Relaxed structures: I41/amd Sn(110) on Fd-3m LaMg2(111)

8 cells of Sn(110) on 3 of LaMg2(111), with [001] along [10-1]; the film is strained by −2.5% and −2.8% in the plane and +2.3% along its normal. The learned potential PET-MAD placed the film on the substrate, for up to three pairs of terminations. DFT then relaxed up to 6 Å on each side of the interface, with the rest of the substrate held and the rest of the film rigid, and the same atoms of each slab alone.

The interface (La18Mg36Sn48), relaxed in r2SCAN+rVV10:
102
Lattice="6.1934 0 0 -3.0967 16.091 0 0 0 40.32" pbc="T T F"
Mg 1.529 2.679 7.436
Mg 4.638 2.681 7.438
Mg -0.012 5.352 7.44
Mg 1.541 8.044 7.438
Mg 4.625 8.043 7.436
Mg 3.085 10.716 7.44
Mg -1.556 13.408 7.438
Mg 1.529 13.406 7.436
Mg -0.012 16.079 7.44
La 3.082 5.359 9.228
La -0.014 10.722 9.228
La 3.082 16.086 9.228
Mg -0.005 3.571 9.884
Mg 3.091 8.935 9.884
Mg -0.005 14.298 9.884
La 3.091 1.791 10.436
La -0.006 7.154 10.436
La 3.091 12.518 10.436
Mg 0 1.788 12.359
Mg 1.548 4.47 12.359
Mg 4.645 4.47 12.359
Mg 3.097 7.152 12.359
Mg -1.548 9.833 12.359
Mg 1.548 9.833 12.359
Mg 0 12.515 12.359
Mg -1.548 15.197 12.359
Mg 1.548 15.197 12.359
La 3.097 1.788 14.256
La 0 7.152 14.256
La 3.097 12.515 14.256
Mg 0 0 14.888
Mg 3.097 5.364 14.888
Mg 0 10.727 14.888
La -0.019 3.553 15.435
La 3.104 8.922 15.463
La 0.007 14.289 15.457
Mg 1.536 0.864 17.398
Mg 4.646 0.863 17.393
Mg 3.074 3.55 17.445
Mg 1.566 6.193 17.396
Mg 4.617 6.194 17.398
Mg 0.012 8.943 17.395
Mg -1.51 11.613 17.432
Mg 1.561 11.608 17.435
Mg 3.124 14.304 17.409
La 3.113 8.997 19.203
La 0.057 14.231 19.179
La -0.044 3.458 19.353
Mg 0.005 7.046 19.715
Mg 3.064 1.682 19.854
Mg 3.165 12.573 19.913
La 6.184 0.034 20.698
La 3.061 5.212 20.92
La 0.056 10.831 21.213
Sn 1.573 7.968 21.976
Sn 4.635 7.979 21.976
Sn -0.066 5.26 22.163
Sn 3.151 10.647 22.17
Sn 1.612 13.784 22.212
Sn -1.346 13.875 22.185
Sn 1.467 2.436 22.299
Sn 4.549 2.374 22.312
Sn 1.686 0.017 24.271
Sn 1.673 16.068 24.26
Sn 3.386 4.281 24.373
Sn 1.511 11.856 24.436
Sn -1.54 11.971 24.453
Sn 0.344 3.927 24.759
Sn 1.738 7.945 24.815
Sn -1.352 7.963 24.823
Sn 2.71 2.073 26.591
Sn 5.736 1.842 26.695
Sn -1.736 14.138 26.683
Sn 1.344 14.079 26.657
Sn 1.064 5.95 26.81
Sn 4.16 5.936 26.794
Sn -0.975 10.024 26.801
Sn 2.123 10.011 26.802
Sn 1.783 3.984 28.845
Sn 4.88 3.984 28.845
Sn 0.235 8.007 28.845
Sn 3.331 8.007 28.845
Sn -1.314 12.03 28.845
Sn 1.783 12.03 28.845
Sn -2.862 16.053 28.845
Sn 0.235 16.053 28.845
Sn 1.01 1.973 31.013
Sn 4.106 1.973 31.013
Sn -0.539 5.996 31.013
Sn 2.558 5.996 31.013
Sn 1.01 10.019 31.013
Sn 4.106 10.019 31.013
Sn -0.539 14.041 31.013
Sn 2.558 14.041 31.013
Sn 0.229 3.985 33.065
Sn 3.326 3.985 33.065
Sn -1.319 8.008 33.065
Sn 1.777 8.008 33.065
Sn 0.229 12.031 33.065
Sn 3.326 12.031 33.065
Sn -1.319 16.053 33.065
Sn 1.777 16.053 33.065

The strained slab of I41/amd Sn(110) alone (Sn48), relaxed in r2SCAN+rVV10:
48
Lattice="6.1934 0 0 -3.0967 16.091 0 0 0 24" pbc="T T F"
Sn 0.503 1.398 6.708
Sn 3.6 1.398 6.708
Sn 2.051 5.421 6.708
Sn 5.148 5.42 6.707
Sn 0.5 9.443 6.705
Sn 3.596 9.443 6.705
Sn -1.052 13.465 6.707
Sn 2.044 13.465 6.707
Sn 0.378 3.563 8.707
Sn 3.475 3.563 8.708
Sn -1.178 7.586 8.706
Sn 1.919 7.586 8.706
Sn 0.368 11.608 8.705
Sn 3.465 11.608 8.705
Sn -1.169 15.63 8.706
Sn 1.928 15.63 8.706
Sn 2.174 1.577 10.938
Sn 5.271 1.577 10.938
Sn 0.634 5.602 10.938
Sn 3.731 5.601 10.938
Sn -0.915 9.624 10.937
Sn 2.182 9.624 10.937
Sn -2.476 13.644 10.938
Sn 0.621 13.644 10.938
Sn 1.854 3.71 13.03
Sn 4.95 3.71 13.03
Sn 0.305 7.733 13.03
Sn 3.402 7.733 13.03
Sn -1.243 11.755 13.03
Sn 1.854 11.755 13.03
Sn -2.792 15.778 13.03
Sn 0.305 15.778 13.03
Sn 1.08 1.699 15.198
Sn 4.177 1.699 15.198
Sn -0.468 5.722 15.198
Sn 2.629 5.722 15.198
Sn 1.08 9.744 15.198
Sn 4.177 9.744 15.198
Sn -0.468 13.767 15.198
Sn 2.629 13.767 15.198
Sn 0.3 3.711 17.25
Sn 3.396 3.711 17.25
Sn -1.249 7.734 17.25
Sn 1.848 7.734 17.25
Sn 0.3 11.756 17.25
Sn 3.396 11.756 17.25
Sn -1.249 15.779 17.25
Sn 1.848 15.779 17.25

The interface (La18Mg36Sn48), relaxed in r2SCAN+rVV10:
102
Lattice="6.1934 0 0 -3.0967 16.091 0 0 0 40.32" pbc="T T F"
La 3.088 5.355 7.331
La -0.009 10.718 7.331
La 3.088 16.082 7.331
Mg -0.007 3.571 7.655
Mg 3.09 8.934 7.655
Mg -0.007 14.298 7.655
La 3.099 1.789 8.425
La 0.002 7.153 8.425
La 3.099 12.517 8.425
Mg 0.001 1.787 10.268
Mg 1.547 4.468 10.268
Mg 4.643 4.466 10.273
Mg 3.098 7.151 10.268
Mg -1.55 9.832 10.268
Mg 1.547 9.83 10.273
Mg 0.001 12.515 10.268
Mg -1.55 15.193 10.273
Mg 1.547 15.196 10.268
La 3.097 1.788 12.152
La 0 7.152 12.152
La 3.097 12.515 12.152
Mg 0 0 12.784
Mg 3.097 5.364 12.784
Mg 0 10.727 12.784
La 0 3.576 13.416
La 3.097 8.939 13.416
La 0 14.303 13.416
Mg 1.548 0.894 15.313
Mg 4.645 0.894 15.313
Mg 3.097 3.576 15.313
Mg 1.548 6.258 15.313
Mg 4.645 6.258 15.313
Mg 0 8.939 15.313
Mg -1.548 11.621 15.313
Mg 1.548 11.621 15.313
Mg 3.097 14.303 15.313
La 3.103 8.933 17.125
La -0.015 3.577 17.155
La -0.011 14.281 17.204
Mg 3.078 1.777 17.781
Mg 3.085 12.553 17.805
Mg 0.002 7.196 17.882
La 3.109 5.425 18.409
La 3.072 16.029 18.392
La 0.016 10.772 18.791
Mg 3.127 10.675 19.993
Mg 1.478 2.68 20.176
Mg 4.636 2.689 20.165
Mg 3.071 0.048 20.326
Mg -0.013 5.281 20.337
Mg 1.633 8.066 20.358
Mg -1.59 13.455 20.411
Mg -1.487 8.048 20.548
Mg 1.493 13.456 20.492
Sn 3.106 5.586 21.606
Sn 3.01 15.931 21.58
Sn -1.394 10.785 22.25
Sn 1.488 10.786 22.256
Sn 3.023 2.428 22.659
Sn -0.098 3.005 22.721
Sn 0.393 6.915 22.781
Sn -0.251 14.612 22.827
Sn 5.856 0.61 24.479
Sn 3.471 4.806 24.486
Sn -1.15 8.798 24.524
Sn 2.051 8.8 24.481
Sn 1.233 12.737 24.533
Sn -1.997 12.751 24.469
Sn 2.703 0.553 24.888
Sn 0.417 4.889 24.888
Sn 0.224 10.719 26.589
Sn 3.322 10.765 26.749
Sn 0.096 2.666 26.827
Sn 3.249 2.731 26.812
Sn -1.28 6.775 26.761
Sn 1.878 6.834 26.801
Sn -1.548 14.649 26.826
Sn 1.6 14.738 26.753
Sn 0.882 0.677 28.888
Sn 3.979 0.677 28.888
Sn -0.666 4.7 28.888
Sn 2.43 4.7 28.888
Sn 0.882 8.723 28.888
Sn 3.979 8.723 28.888
Sn -0.667 12.746 28.888
Sn 2.43 12.746 28.888
Sn 1.657 2.689 31.056
Sn 4.754 2.689 31.056
Sn 0.109 6.712 31.056
Sn 3.205 6.712 31.056
Sn -1.44 10.735 31.056
Sn 1.657 10.735 31.056
Sn 0.109 14.757 31.056
Sn 3.205 14.757 31.056
Sn 2.425 0.678 33.108
Sn 5.521 0.678 33.108
Sn 0.876 4.701 33.108
Sn 3.973 4.701 33.108
Sn -0.672 8.724 33.108
Sn 2.425 8.724 33.108
Sn -2.22 12.746 33.108
Sn 0.876 12.746 33.108
